Relaxed structures from a DFT study of interstitial H near the interface of pseudomorphic Al0.25Ga0.75N on GaN(0001)

They can include metastable forms and reference structures, such as a clean host or a free molecule. Learned potentials proposed many of the starting structures, and made any amorphous part.

A periodic cell (Al40Ga280HN320, net moment 1 μB), relaxed in HSE06:
641
Lattice="12.7344 11.0283 0 -12.7344 11.0283 0 0 0 25.7721" pbc="T T T"
N -0.001 1.84 0.711
N -4.779 4.594 0.711
N -1.591 4.594 0.711
N 1.589 4.594 0.711
N 4.776 4.594 0.711
N -6.369 7.353 0.667
N -3.185 7.355 0.711
N -0.001 7.353 0.666
N 3.183 7.355 0.711
N 6.366 7.353 0.667
N -11.142 10.108 0.711
N -7.962 10.108 0.712
N -4.775 10.109 0.711
N -1.595 10.109 0.711
N 1.593 10.109 0.711
N 4.773 10.109 0.711
N 7.96 10.108 0.712
N 11.139 10.108 0.711
N -9.552 12.866 0.667
N -6.368 12.869 0.712
N -3.185 12.867 0.668
N -0.001 12.869 0.712
N 3.182 12.867 0.668
N 6.366 12.869 0.712
N 9.549 12.866 0.667
N -4.778 15.622 0.712
N -1.591 15.622 0.712
N 1.589 15.622 0.712
N 4.776 15.622 0.712
N -3.185 18.383 0.712
N -0.001 18.38 0.668
N 3.182 18.383 0.712
Ga -3.185 3.671 1.334
Ga -0.001 3.676 1.346
Ga 3.183 3.671 1.334
Ga -4.782 6.436 1.334
Ga -1.588 6.436 1.333
Ga 1.586 6.436 1.333
Ga 4.78 6.436 1.334
Ga -9.552 9.19 1.348
Ga -6.369 9.185 1.335
Ga -3.185 9.191 1.347
Ga -0.001 9.185 1.334
Ga 3.183 9.191 1.347
Ga 6.366 9.185 1.335
Ga 9.55 9.19 1.348
Ga -11.139 11.95 1.334
Ga 11.136 11.95 1.334
Ga -7.965 11.95 1.335
Ga -4.772 11.95 1.335
Ga -1.598 11.95 1.335
Ga 1.595 11.95 1.335
Ga 4.77 11.95 1.335
Ga 7.963 11.95 1.335
Ga -6.368 14.705 1.348
Ga -3.185 14.699 1.335
Ga -0.001 14.704 1.349
Ga 3.182 14.699 1.335
Ga 6.366 14.705 1.348
Ga -4.781 17.464 1.335
Ga -1.588 17.464 1.335
Ga 1.586 17.464 1.335
Ga 4.779 17.464 1.335
Ga -0.001 20.213 1.335
N -3.186 3.674 3.291
N -0.001 3.675 3.298
N 3.183 3.674 3.291
N -4.78 6.434 3.291
N -1.592 6.435 3.29
N 1.59 6.435 3.29
N 4.777 6.434 3.291
N -9.552 9.19 3.301
N -6.369 9.188 3.293
N -3.185 9.192 3.299
N -0.001 9.19 3.291
N 3.183 9.192 3.299
N 6.366 9.189 3.293
N 9.549 9.19 3.301
N -11.141 11.948 3.291
N -7.962 11.949 3.293
N -4.775 11.949 3.293
N -1.595 11.948 3.293
N 1.593 11.948 3.293
N 4.773 11.949 3.293
N 7.96 11.949 3.293
N 11.139 11.948 3.291
N -6.369 14.705 3.301
N -3.185 14.702 3.293
N -0.001 14.704 3.301
N 3.182 14.702 3.293
N 6.366 14.705 3.301
N -4.778 17.462 3.293
N -1.591 17.462 3.293
N 1.589 17.462 3.293
N 4.776 17.462 3.293
N -0.001 20.216 3.292
Ga -0.001 1.835 3.925
Ga -4.775 4.596 3.929
Ga -1.595 4.596 3.925
Ga 1.592 4.596 3.925
Ga 4.773 4.596 3.929
Ga -6.369 7.353 3.932
Ga -3.187 7.353 3.925
Ga -0.001 7.353 3.928
Ga 3.184 7.353 3.925
Ga 6.366 7.353 3.932
Ga -11.145 10.11 3.929
Ga -7.959 10.11 3.93
Ga -4.778 10.11 3.929
Ga -1.592 10.11 3.929
Ga 1.59 10.11 3.929
Ga 4.775 10.11 3.929
Ga 7.957 10.11 3.93
Ga 11.142 10.11 3.929
Ga -9.552 12.867 3.932
Ga -6.369 12.866 3.93
Ga -3.185 12.866 3.933
Ga -0.001 12.865 3.93
Ga 3.183 12.866 3.933
Ga 6.366 12.866 3.93
Ga 9.55 12.867 3.932
Ga -4.776 15.624 3.93
Ga -1.594 15.624 3.93
Ga 1.592 15.624 3.93
Ga 4.773 15.624 3.93
Ga -3.185 18.379 3.929
Ga -0.001 18.38 3.933
Ga 3.182 18.379 3.929
N -0.001 1.833 5.88
N -4.776 4.596 5.886
N -1.594 4.595 5.88
N 1.592 4.595 5.88
N 4.773 4.596 5.886
N -6.37 7.353 5.888
N -3.19 7.355 5.88
N -0.001 7.353 5.882
N 3.187 7.355 5.88
N 6.367 7.353 5.887
N -11.144 10.108 5.886
N -7.96 10.11 5.886
N -4.778 10.111 5.886
N -1.593 10.109 5.886
N 1.59 10.109 5.886
N 4.775 10.111 5.886
N 7.958 10.11 5.886
N 11.142 10.108 5.886
N -9.552 12.867 5.888
N -6.369 12.867 5.886
N -3.185 12.866 5.888
N -0.001 12.866 5.886
N 3.183 12.866 5.888
N 6.367 12.867 5.886
N 9.55 12.867 5.888
N -4.776 15.623 5.886
N -1.593 15.623 5.886
N 1.591 15.623 5.886
N 4.774 15.623 5.886
N -3.184 18.38 5.886
N -0.001 18.38 5.888
N 3.182 18.38 5.886
Ga -3.183 3.678 6.522
Ga -0.001 3.672 6.509
Ga 3.181 3.678 6.522
Ga -4.777 6.434 6.521
Ga -1.597 6.436 6.51
Ga 1.595 6.436 6.51
Ga 4.775 6.434 6.521
Ga -9.552 9.19 6.522
Ga -6.369 9.191 6.522
Ga -3.186 9.191 6.521
Ga -0.001 9.19 6.522
Ga 3.183 9.191 6.521
Ga 6.366 9.191 6.522
Ga 9.549 9.19 6.522
Ga -11.144 11.946 6.521
Ga -7.96 11.948 6.523
Ga -4.778 11.948 6.523
Ga -1.593 11.947 6.523
Ga 1.59 11.947 6.523
Ga 4.775 11.948 6.523
Ga 7.958 11.948 6.523
Ga 11.142 11.946 6.521
Ga -6.369 14.705 6.523
Ga -3.185 14.705 6.523
Ga -0.001 14.704 6.523
Ga 3.183 14.705 6.523
Ga 6.367 14.705 6.523
Ga -4.776 17.461 6.522
Ga -1.593 17.461 6.523
Ga 1.591 17.461 6.523
Ga 4.773 17.461 6.522
Ga -0.001 20.219 6.522
N -3.183 3.678 8.479
N -0.001 3.654 8.46
N 3.181 3.678 8.479
N -4.781 6.434 8.478
N -1.612 6.445 8.458
N 1.61 6.444 8.458
N 4.779 6.434 8.478
N -9.551 9.189 8.48
N -6.369 9.191 8.478
N -3.188 9.195 8.48
N -0.001 9.189 8.479
N 3.185 9.195 8.48
N 6.367 9.191 8.478
N 9.549 9.189 8.48
N -11.142 11.943 8.478
N -7.961 11.948 8.479
N -4.778 11.949 8.479
N -1.593 11.947 8.479
N 1.59 11.947 8.479
N 4.776 11.949 8.479
N 7.958 11.948 8.479
N 11.14 11.943 8.478
N -6.369 14.705 8.481
N -3.185 14.705 8.478
N -0.001 14.704 8.481
N 3.182 14.705 8.478
N 6.367 14.705 8.481
N -4.775 17.461 8.478
N -1.593 17.461 8.478
N 1.59 17.461 8.478
N 4.773 17.461 8.478
N -0.001 20.218 8.478
Ga -0.001 1.829 9.112
Ga -4.774 4.597 9.115
Ga -1.587 4.6 9.11
Ga 1.585 4.6 9.109
Ga 4.772 4.597 9.115
Ga -0.001 7.345 9.107
Ga -6.371 7.353 9.113
Ga -3.192 7.355 9.112
Ga 3.19 7.355 9.112
Ga 6.368 7.353 9.113
Ga -11.144 10.108 9.116
Ga -7.96 10.11 9.115
Ga -4.779 10.112 9.115
Ga -1.592 10.109 9.115
Ga 1.59 10.109 9.115
Ga 4.777 10.112 9.115
Ga 7.957 10.11 9.115
Ga 11.142 10.108 9.115
Ga -9.553 12.867 9.113
Ga -6.369 12.866 9.116
Ga -3.185 12.867 9.113
Ga -0.001 12.865 9.116
Ga 3.183 12.867 9.113
Ga 6.367 12.866 9.116
Ga 9.551 12.867 9.113
Ga -4.776 15.624 9.115
Ga -1.594 15.624 9.115
Ga 1.592 15.624 9.115
Ga 4.773 15.624 9.115
Ga -3.184 18.379 9.116
Ga -0.001 18.38 9.113
Ga 3.182 18.379 9.116
H -0.001 5.516 10.021
N -0.001 1.834 11.072
N -4.779 4.596 11.073
N -1.612 4.587 11.091
N 1.61 4.587 11.091
N 4.777 4.596 11.073
N -6.369 7.352 11.068
N -3.186 7.351 11.072
N -0.001 7.372 11.085
N 3.184 7.351 11.072
N 6.366 7.352 11.068
N -11.146 10.11 11.073
N -7.957 10.109 11.073
N -4.779 10.111 11.073
N -1.593 10.116 11.073
N 1.59 10.116 11.074
N 4.777 10.111 11.073
N 7.955 10.109 11.073
N 11.143 10.11 11.073
N -9.549 12.862 11.068
N -6.368 12.864 11.073
N -3.186 12.868 11.067
N -0.001 12.865 11.073
N 3.184 12.868 11.067
N 6.366 12.864 11.073
N 9.547 12.862 11.068
N -4.773 15.626 11.072
N -1.595 15.625 11.073
N 1.593 15.625 11.073
N 4.77 15.626 11.072
N -3.185 18.378 11.073
N -0.001 18.381 11.068
N 3.182 18.378 11.073
Ga -3.2 3.665 11.719
Ga -0.001 3.67 11.708
Ga 3.198 3.665 11.719
Ga -4.78 6.434 11.711
Ga -1.597 6.438 11.719
Ga 1.594 6.438 11.719
Ga 4.777 6.434 11.711
Ga -9.552 9.19 11.7
Ga -6.368 9.188 11.711
Ga -3.185 9.192 11.7
Ga -0.001 9.206 11.719
Ga 3.183 9.191 11.7
Ga 6.365 9.188 11.711
Ga 9.549 9.19 11.7
Ga -11.141 11.948 11.711
Ga -7.96 11.945 11.711
Ga -4.774 11.949 11.711
Ga 4.772 11.949 11.711
Ga 7.958 11.945 11.711
Ga 11.139 11.948 11.711
Ga -1.596 11.952 11.711
Ga 1.594 11.952 11.711
Ga -6.365 14.704 11.7
Ga -3.184 14.703 11.711
Ga -0.001 14.705 11.7
Ga 3.182 14.703 11.711
Ga 6.362 14.704 11.7
Ga -4.778 17.463 11.711
Ga -1.591 17.463 11.711
Ga 1.588 17.463 11.711
Ga 4.776 17.463 11.711
Ga -0.001 20.216 11.711
N -9.552 9.19 13.648
N -3.184 9.191 13.649
N 3.182 9.191 13.649
N 9.549 9.19 13.648
N -6.367 14.704 13.649
N -0.001 14.705 13.648
N 6.365 14.704 13.649
N -3.189 3.639 13.678
N 3.187 3.639 13.678
N -0.001 3.675 13.653
N -4.807 6.45 13.672
N -1.564 6.451 13.677
N 1.562 6.451 13.677
N 4.804 6.45 13.672
N -6.368 9.155 13.672
N -0.001 9.16 13.678
N 6.365 9.155 13.672
N -11.113 11.965 13.673
N -7.99 11.964 13.673
N -4.746 11.965 13.672
N -1.623 11.966 13.673
N 1.621 11.966 13.673
N 4.744 11.965 13.672
N 7.987 11.964 13.673
N 11.111 11.965 13.673
N -3.184 14.67 13.672
N 3.182 14.67 13.672
N -4.807 17.479 13.672
N -1.563 17.479 13.672
N 1.56 17.479 13.672
N 4.804 17.479 13.672
N -0.001 20.184 13.672
Ga -0.001 1.838 14.291
Ga -4.781 4.595 14.292
Ga -1.593 4.593 14.29
Ga 1.591 4.593 14.29
Ga 4.778 4.595 14.292
Al -6.368 7.352 14.275
Ga -3.186 7.355 14.291
Al -0.001 7.354 14.276
Ga 3.184 7.355 14.291
Al 6.366 7.352 14.275
Ga -11.142 10.108 14.289
Ga -7.961 10.108 14.289
Ga -4.775 10.109 14.289
Ga -1.596 10.111 14.292
Ga 1.594 10.111 14.292
Ga 4.773 10.109 14.289
Ga 7.959 10.108 14.289
Ga 11.14 10.108 14.289
Al -9.551 12.864 14.278
Ga -6.368 12.868 14.289
Al -3.185 12.867 14.275
Ga -0.001 12.869 14.289
Al 3.183 12.867 14.275
Ga 6.366 12.868 14.289
Al 9.549 12.864 14.278
Ga -4.777 15.623 14.289
Ga -1.591 15.623 14.289
Ga 1.589 15.623 14.289
Ga 4.775 15.623 14.289
Ga -3.185 18.382 14.289
Al -0.001 18.381 14.275
Ga 3.182 18.382 14.289
N -0.001 1.873 16.247
N -4.808 4.578 16.247
N -1.563 4.577 16.247
N 1.561 4.577 16.246
N 4.805 4.578 16.247
N -6.368 7.352 16.17
N -3.185 7.388 16.247
N -0.001 7.353 16.171
N 3.183 7.388 16.247
N 6.366 7.352 16.17
N -11.113 10.092 16.245
N -7.99 10.092 16.246
N -4.746 10.092 16.246
N -1.624 10.092 16.247
N 1.622 10.092 16.247
N 4.744 10.092 16.246
N 7.988 10.092 16.246
N 11.111 10.092 16.245
N -9.552 12.865 16.172
N -6.368 12.902 16.246
N -3.185 12.867 16.17
N -0.001 12.901 16.246
N 3.182 12.867 16.17
N 6.366 12.902 16.246
N 9.549 12.865 16.172
N -4.807 15.606 16.246
N -1.563 15.606 16.245
N 1.56 15.606 16.245
N 4.804 15.606 16.246
N -3.185 18.416 16.245
N -0.001 18.381 16.17
N 3.182 18.416 16.245
Ga -3.185 3.668 16.849
Al -0.001 3.676 16.845
Ga 3.183 3.668 16.85
Ga -1.586 6.438 16.849
Ga 1.583 6.437 16.849
Al -9.552 9.19 16.845
Ga -6.368 9.182 16.849
Al -3.185 9.191 16.846
Ga -0.001 9.183 16.849
Al 3.183 9.191 16.846
Ga 6.366 9.182 16.849
Al 9.55 9.19 16.845
Ga -7.967 11.951 16.85
Ga -4.769 11.952 16.849
Ga -1.6 11.952 16.85
Ga 1.598 11.952 16.85
Ga 4.767 11.952 16.849
Ga 7.964 11.951 16.85
Ga 11.134 11.951 16.85
Al -6.368 14.704 16.846
Ga -3.185 14.696 16.849
Al -0.001 14.705 16.845
Ga 3.182 14.696 16.849
Al 6.365 14.704 16.846
Ga -4.784 17.466 16.849
Ga -1.586 17.466 16.849
Ga 1.583 17.466 16.849
Ga 4.781 17.466 16.849
Ga -0.001 20.21 16.849
Ga -4.784 6.438 16.85
Ga 4.782 6.438 16.85
Ga -11.136 11.951 16.85
N -0.001 3.676 18.738
N -9.552 9.19 18.737
N -3.185 9.19 18.738
N 3.182 9.19 18.738
N 9.55 9.19 18.737
N -6.368 14.704 18.738
N -0.001 14.705 18.738
N 6.366 14.704 18.738
N -3.185 3.639 18.807
N 3.183 3.639 18.807
N -4.809 6.452 18.807
N -1.561 6.452 18.806
N 1.558 6.452 18.806
N 4.807 6.452 18.807
N -6.368 9.153 18.806
N -0.001 9.153 18.806
N 6.366 9.153 18.806
N -11.111 11.966 18.807
N -7.992 11.966 18.807
N -4.744 11.966 18.806
N -1.625 11.966 18.807
N 1.623 11.966 18.807
N 4.742 11.966 18.806
N 7.99 11.966 18.807
N 11.109 11.966 18.807
N -3.185 14.667 18.806
N 3.182 14.667 18.806
N -4.809 17.48 18.806
N -1.561 17.48 18.806
N 1.558 17.48 18.806
N 4.807 17.48 18.806
N -0.001 20.181 18.806
Ga -0.001 1.846 19.41
Ga -4.784 4.591 19.41
Ga -1.586 4.591 19.41
Ga 1.584 4.591 19.41
Ga 4.781 4.591 19.41
Al -6.369 7.352 19.409
Ga -3.185 7.36 19.411
Al -0.001 7.352 19.409
Ga 3.182 7.36 19.411
Al 6.366 7.352 19.41
Ga -11.137 10.105 19.41
Ga -7.967 10.105 19.41
Ga -4.77 10.106 19.411
Ga -1.6 10.106 19.41
Ga 1.597 10.106 19.411
Ga 4.768 10.106 19.41
Ga 7.965 10.105 19.41
Ga 11.135 10.105 19.41
Al -9.552 12.866 19.409
Ga -6.368 12.874 19.411
Al -3.185 12.867 19.409
Ga -0.001 12.875 19.411
Al 3.182 12.867 19.409
Ga 6.366 12.874 19.411
Al 9.549 12.866 19.409
Ga -4.783 15.62 19.41
Ga -1.586 15.62 19.41
Ga 1.584 15.62 19.41
Ga 4.781 15.62 19.41
Ga -3.185 18.388 19.41
Al -0.001 18.381 19.409
Ga 3.182 18.388 19.41
N -6.368 7.352 21.299
N -0.001 7.352 21.299
N 6.366 7.352 21.299
N -9.552 12.866 21.299
N -3.185 12.866 21.299
N 3.182 12.866 21.299
N 9.55 12.866 21.299
N -0.001 18.38 21.299
N -0.001 1.875 21.368
N -4.809 4.577 21.369
N -1.561 4.577 21.368
N 1.558 4.577 21.368
N 4.807 4.577 21.369
N -3.185 7.39 21.369
N 3.182 7.39 21.369
N -11.111 10.091 21.369
N -7.993 10.091 21.369
N -4.744 10.091 21.369
N -1.625 10.091 21.369
N 1.623 10.091 21.369
N 4.742 10.091 21.369
N 7.99 10.091 21.369
N 11.109 10.091 21.369
N -6.368 12.904 21.369
N -0.001 12.904 21.369
N 6.366 12.904 21.369
N -4.809 15.605 21.369
N -1.561 15.605 21.369
N 1.558 15.605 21.369
N 4.806 15.605 21.369
N -3.185 18.418 21.368
N 3.182 18.418 21.368
Ga -3.185 3.668 21.971
Al -0.001 3.676 21.973
Ga 3.182 3.668 21.971
Ga -4.784 6.438 21.972
Ga -1.586 6.438 21.971
Ga 1.583 6.438 21.971
Ga 4.782 6.438 21.972
Al -9.552 9.19 21.973
Ga -6.369 9.182 21.972
Al -3.185 9.191 21.973
Ga -0.001 9.182 21.972
Al 3.182 9.191 21.973
Ga 6.366 9.182 21.972
Al 9.55 9.19 21.973
Ga -11.136 11.952 21.971
Ga -7.968 11.952 21.972
Ga -4.769 11.952 21.972
Ga -1.601 11.952 21.972
Ga 1.598 11.952 21.972
Ga 4.767 11.952 21.972
Ga 7.965 11.952 21.972
Ga 11.134 11.952 21.971
Al -6.368 14.704 21.973
Ga -3.185 14.696 21.972
Al -0.001 14.705 21.973
Ga 3.182 14.696 21.972
Al 6.366 14.704 21.973
Ga -4.784 17.466 21.972
Ga -1.586 17.466 21.972
Ga 1.583 17.466 21.972
Ga 4.782 17.466 21.972
Ga -0.001 20.21 21.972
N -3.185 3.637 23.928
N 3.183 3.637 23.928
N -0.001 3.676 23.866
N -4.811 6.453 23.928
N -1.559 6.453 23.928
N 1.556 6.453 23.928
N 4.809 6.453 23.928
N -9.552 9.19 23.866
N -6.369 9.151 23.929
N -3.185 9.191 23.866
N -0.001 9.151 23.928
N 3.182 9.191 23.866
N 6.366 9.151 23.929
N 9.549 9.19 23.866
N -11.109 11.967 23.928
N -7.994 11.967 23.928
N -4.742 11.967 23.929
N -1.627 11.967 23.929
N 1.625 11.967 23.929
N 4.74 11.967 23.929
N 7.992 11.967 23.928
N 11.107 11.967 23.928
N -6.368 14.704 23.866
N -3.185 14.665 23.929
N -0.001 14.705 23.866
N 3.182 14.665 23.929
N 6.366 14.704 23.866
N -4.811 17.481 23.929
N -1.559 17.481 23.929
N 1.556 17.481 23.929
N 4.808 17.481 23.929
N -0.001 20.179 23.928
Ga -0.001 1.843 24.53
Ga -4.781 4.593 24.53
Ga -1.589 4.593 24.53
Ga 1.586 4.593 24.53
Ga 4.779 4.593 24.53
Al -6.369 7.352 24.54
Ga -3.185 7.358 24.53
Al -0.001 7.352 24.539
Ga 3.183 7.358 24.53
Al 6.366 7.352 24.54
Ga -11.139 10.107 24.53
Ga -7.965 10.107 24.53
Ga -4.772 10.107 24.53
Ga -1.597 10.107 24.53
Ga 1.595 10.107 24.53
Ga 4.77 10.107 24.53
Ga 7.962 10.107 24.531
Ga 11.137 10.107 24.53
Al -9.552 12.866 24.539
Ga -6.368 12.872 24.531
Al -3.185 12.867 24.54
Ga -0.001 12.872 24.531
Al 3.182 12.867 24.54
Ga 6.366 12.872 24.531
Al 9.549 12.866 24.539
Ga -4.781 15.621 24.531
Ga -1.589 15.621 24.531
Ga 1.586 15.621 24.531
Ga 4.778 15.621 24.531
Ga -3.185 18.386 24.531
Al -0.001 18.38 24.54
Ga 3.182 18.385 24.531
